Relaxed point defects in Ti2Nb2C3 (C2/m)

Each is one defect in a periodic cell, named by the atoms that it adds and removes. Nearby atoms may have rearranged, and its site needn't be the most stable one. Unless it was free, the lattice is the bulk crystal's, which may come from another functional.

One interstitial H atom (C18HNb12Ti12), relaxed in r2SCAN with the lattice free:
43
Lattice="-4.2019 -4.6725 -5.3005 8.4038 0 10.601 -1.7964 9.3451 10.6118" pbc="T T T"
C -2.341 -1.554 -1.276
C -0.013 -3.113 0.034
C -0.013 0.004 0.034
Ti -1.407 -1.554 0.624
C -2.784 -0.001 1.335
Nb 1.002 -3.111 1.965
Nb 1.002 0.002 1.965
Nb -4.107 1.561 1.976
Nb -1.926 0.002 3.395
C 1.861 -3.107 4.025
C 1.861 -0.001 4.025
C -3.235 1.561 4.031
Ti 0.484 -1.554 4.736
Ti 0.485 1.56 4.741
Ti -4.625 3.118 4.739
C 4.19 -1.554 5.329
C -0.911 3.118 5.331
Ti 2.794 0.005 5.92
Ti -2.299 4.673 5.922
C 1.418 1.565 6.635
Nb 5.194 -1.554 7.271
Nb 0.093 3.118 7.275
Nb 2.276 1.562 8.695
Nb -2.815 6.234 8.696
C 0.96 3.118 9.33
Ti 4.687 0.005 10.041
Ti -0.42 4.673 10.05
C 3.291 1.56 10.627
C 3.291 4.677 10.627
Ti 6.996 1.56 11.221
Ti 1.905 3.118 11.233
Ti 1.902 6.237 11.222
C 5.62 3.119 11.936
C 0.515 4.676 11.941
C 0.522 7.791 11.942
Nb 4.297 4.676 12.577
H 2.842 3.119 13.287
Nb 6.489 3.119 13.991
Nb 1.387 4.676 13.996
Nb 1.39 7.791 13.998
C 5.169 4.676 14.632
Ti 3.782 6.237 15.351
C 4.717 6.234 17.241
